Relaxed crystal structures

La2RuVO6 (P21/c), relaxed in r2SCAN:
{"group": "P2_1/n", "cell": {"a": 5.525, "b": 5.573, "c": 7.917, "beta": 89.18}, "sites": [["La", "4e", 0.9944, 0.035, 0.2499], ["V", "2c", 0.5, 0, 0.5], ["Ru", "2b", 0.5, 0, 0], ["O", "4e", 0.0799, 0.4717, 0.2421], ["O", "4e", 0.7269, 0.2931, 0.0348], ["O", "4e", 0.706, 0.2784, 0.4492]]}

Fe3V3O8 (R-3m), relaxed in r2SCAN:
{"group": "R-3m", "cell": {"a": 5.932, "c": 14.476}, "sites": [["Fe", "6c", 0, 0, 0.1237], ["Fe", "3b", 0, 0, 0.5], ["V", "9e", 0.5, 0, 0], ["O", "6c", 0, 0, 0.2569], ["O", "18h", 0.1745, 0.8255, 0.0781]]}

MgFe3V2O8 (C2/m), relaxed in r2SCAN:
{"group": "C2/m", "cell": {"a": 10.363, "b": 5.824, "c": 5.911, "beta": 125.06}, "sites": [["Mg", "2a", 0, 0, 0], ["Fe", "2c", 0, 0, 0.5], ["Fe", "4i", 0.3801, 0, 0.6278], ["V", "4e", 0.25, 0.25, 0], ["O", "4i", 0.2449, 0, 0.2273], ["O", "4i", 0.246, 0, 0.7578], ["O", "8j", 0.0113, 0.239, 0.7558]]}
